Relaxed structures: Ca3BSbO3

In Ca3BSbO3, every Sb atom was replaced by P, As or Bi. Each began in the structure of Ca3BSbO3, and the atoms and the lattice relaxed within its symmetry.

Ca3BSbO3 (P63/mmc), relaxed in SCAN+rVV10 (VASP):
{"group": "P6_3/mmc", "cell": {"a": 5.129, "c": 12.74}, "sites": [["B", "2c", "1/3", "2/3", 0.25], ["Ca", "2b", 0, 0, 0.25], ["Ca", "4f", "1/3", "2/3", 0.6133], ["O", "6h", 0.0243, 0.5122, 0.25], ["Sb", "2a", 0, 0, 0]]}

Ca3BSbO3 (P63/mmc), relaxed in r2SCAN+D4 (our DFT code):
{"group": "P6_3/mmc", "cell": {"a": 5.12, "c": 12.733}, "sites": [["B", "2c", "1/3", "2/3", 0.25], ["Ca", "2b", 0, 0, 0.25], ["Ca", "4f", "1/3", "2/3", 0.6131], ["O", "6h", 0.0237, 0.5118, 0.25], ["Sb", "2a", 0, 0, 0]]}

Ca3BSbO3 (P63/mmc), relaxed in LDA (CP2K):
{"group": "P6_3/mmc", "cell": {"a": 5.068, "c": 12.5}, "sites": [["B", "2c", "1/3", "2/3", 0.25], ["Ca", "2b", 0, 0, 0.25], ["Ca", "4f", "1/3", "2/3", 0.6116], ["O", "6h", 0.0207, 0.5104, 0.25], ["Sb", "2a", 0, 0, 0]]}

Ca3BPO3 (P63/mmc), relaxed in SCAN+rVV10 (VASP):
{"group": "P6_3/mmc", "cell": {"a": 5.049, "c": 11.843}, "sites": [["B", "2c", "1/3", "2/3", 0.25], ["Ca", "2b", 0, 0, 0.25], ["Ca", "4f", "1/3", "2/3", 0.6029], ["O", "6h", 0.0212, 0.5106, 0.25], ["P", "2a", 0, 0, 0]]}

Ca3BPO3 (P63/mmc), relaxed in r2SCAN+D4 (our DFT code):
{"group": "P6_3/mmc", "cell": {"a": 5.041, "c": 11.819}, "sites": [["B", "2c", "1/3", "2/3", 0.25], ["Ca", "2b", 0, 0, 0.25], ["Ca", "4f", "1/3", "2/3", 0.6024], ["O", "6h", 0.0205, 0.5103, 0.25], ["P", "2a", 0, 0, 0]]}

Ca3BPO3 (P63/mmc), relaxed in LDA (CP2K):
{"group": "P6_3/mmc", "cell": {"a": 4.999, "c": 11.647}, "sites": [["B", "2c", "1/3", "2/3", 0.25], ["Ca", "2b", 0, 0, 0.25], ["Ca", "4f", "1/3", "2/3", 0.6012], ["O", "6h", 0.0181, 0.509, 0.25], ["P", "2a", 0, 0, 0]]}

Ca3BAsO3 (P63/mmc), relaxed in r2SCAN (our DFT code):
{"group": "P6_3/mmc", "cell": {"a": 5.072, "c": 12.116}, "sites": [["As", "2a", 0, 0, 0], ["B", "2c", "1/3", "2/3", 0.25], ["Ca", "2b", 0, 0, 0.25], ["Ca", "4f", "1/3", "2/3", 0.6057], ["O", "6h", 0.0217, 0.5109, 0.25]]}

Ca3BAsO3 (P63/mmc), relaxed in SCAN+rVV10 (VASP):
{"group": "P6_3/mmc", "cell": {"a": 5.068, "c": 12.061}, "sites": [["As", "2a", 0, 0, 0], ["B", "2c", "1/3", "2/3", 0.25], ["Ca", "2b", 0, 0, 0.25], ["Ca", "4f", "1/3", "2/3", 0.605], ["O", "6h", 0.0218, 0.5109, 0.25]]}

Ca3BAsO3 (P63/mmc), relaxed in r2SCAN+D4 (our DFT code):
{"group": "P6_3/mmc", "cell": {"a": 5.06, "c": 12.067}, "sites": [["As", "2a", 0, 0, 0], ["B", "2c", "1/3", "2/3", 0.25], ["Ca", "2b", 0, 0, 0.25], ["Ca", "4f", "1/3", "2/3", 0.6053], ["O", "6h", 0.0213, 0.5106, 0.25]]}

Ca3BAsO3 (P63/mmc), relaxed in LDA (CP2K):
{"group": "P6_3/mmc", "cell": {"a": 5.015, "c": 11.873}, "sites": [["As", "2a", 0, 0, 0], ["B", "2c", "1/3", "2/3", 0.25], ["Ca", "2b", 0, 0, 0.25], ["Ca", "4f", "1/3", "2/3", 0.6038], ["O", "6h", 0.0187, 0.5093, 0.25]]}

Ca3BBiO3 (P63/mmc), relaxed in PBEsol (our DFT code):
{"group": "P6_3/mmc", "cell": {"a": 5.128, "c": 12.837}, "sites": [["B", "2c", "1/3", "2/3", 0.25], ["Bi", "2a", 0, 0, 0], ["Ca", "2b", 0, 0, 0.25], ["Ca", "4f", "1/3", "2/3", 0.6153], ["O", "6h", 0.0228, 0.5114, 0.25]]}

Ca3BBiO3 (P63/mmc), relaxed in SCAN+rVV10 (VASP):
{"group": "P6_3/mmc", "cell": {"a": 5.145, "c": 12.897}, "sites": [["B", "2c", "1/3", "2/3", 0.25], ["Bi", "2a", 0, 0, 0], ["Ca", "2b", 0, 0, 0.25], ["Ca", "4f", "1/3", "2/3", 0.6153], ["O", "6h", 0.025, 0.5125, 0.25]]}

Ca3BBiO3 (P63/mmc), relaxed in r2SCAN+D4 (our DFT code):
{"group": "P6_3/mmc", "cell": {"a": 5.138, "c": 12.909}, "sites": [["B", "2c", "1/3", "2/3", 0.25], ["Bi", "2a", 0, 0, 0], ["Ca", "2b", 0, 0, 0.25], ["Ca", "4f", "1/3", "2/3", 0.6152], ["O", "6h", 0.0244, 0.5122, 0.25]]}

Ca3BBiO3 (P63/mmc), relaxed in LDA (CP2K):
{"group": "P6_3/mmc", "cell": {"a": 5.083, "c": 12.661}, "sites": [["B", "2c", "1/3", "2/3", 0.25], ["Bi", "2a", 0, 0, 0], ["Ca", "2b", 0, 0, 0.25], ["Ca", "4f", "1/3", "2/3", 0.6136], ["O", "6h", 0.0214, 0.5107, 0.25]]}

Ca3BBiO3 (P63/mmc), held on the lattice of Ca3BSbO3, relaxed in r2SCAN (our DFT code):
{"group": "P6_3/mmc", "cell": {"a": 5.132, "c": 12.782}, "sites": [["B", "2c", "1/3", "2/3", 0.25], ["Bi", "2a", 0, 0, 0], ["Ca", "2b", 0, 0, 0.25], ["Ca", "4f", "1/3", "2/3", 0.6145], ["O", "6h", 0.0243, 0.5122, 0.25]]}

Ca3BBiO3 (P63/mmc), held on the lattice of Ca3BSbO3, relaxed in PBEsol (our DFT code):
{"group": "P6_3/mmc", "cell": {"a": 5.109, "c": 12.644}, "sites": [["B", "2c", "1/3", "2/3", 0.25], ["Bi", "2a", 0, 0, 0], ["Ca", "2b", 0, 0, 0.25], ["Ca", "4f", "1/3", "2/3", 0.6141], ["O", "6h", 0.0222, 0.5111, 0.25]]}

Ca3BBiO3 (P63/mmc), held on the lattice of Ca3BSbO3, relaxed in SCAN+rVV10 (VASP):
{"group": "P6_3/mmc", "cell": {"a": 5.129, "c": 12.74}, "sites": [["B", "2c", "1/3", "2/3", 0.25], ["Bi", "2a", 0, 0, 0], ["Ca", "2b", 0, 0, 0.25], ["Ca", "4f", "1/3", "2/3", 0.614], ["O", "6h", 0.0244, 0.5122, 0.25]]}

Ca3BBiO3 (P63/mmc), held on the lattice of Ca3BSbO3, relaxed in r2SCAN+D4 (our DFT code):
{"group": "P6_3/mmc", "cell": {"a": 5.12, "c": 12.732}, "sites": [["B", "2c", "1/3", "2/3", 0.25], ["Bi", "2a", 0, 0, 0], ["Ca", "2b", 0, 0, 0.25], ["Ca", "4f", "1/3", "2/3", 0.6141], ["O", "6h", 0.0238, 0.5119, 0.25]]}

Ca3BBiO3 (P63/mmc), held on the lattice of Ca3BSbO3, relaxed in LDA (CP2K):
{"group": "P6_3/mmc", "cell": {"a": 5.068, "c": 12.499}, "sites": [["B", "2c", "1/3", "2/3", 0.25], ["Bi", "2a", 0, 0, 0], ["Ca", "2b", 0, 0, 0.25], ["Ca", "4f", "1/3", "2/3", 0.6125], ["O", "6h", 0.0209, 0.5104, 0.25]]}
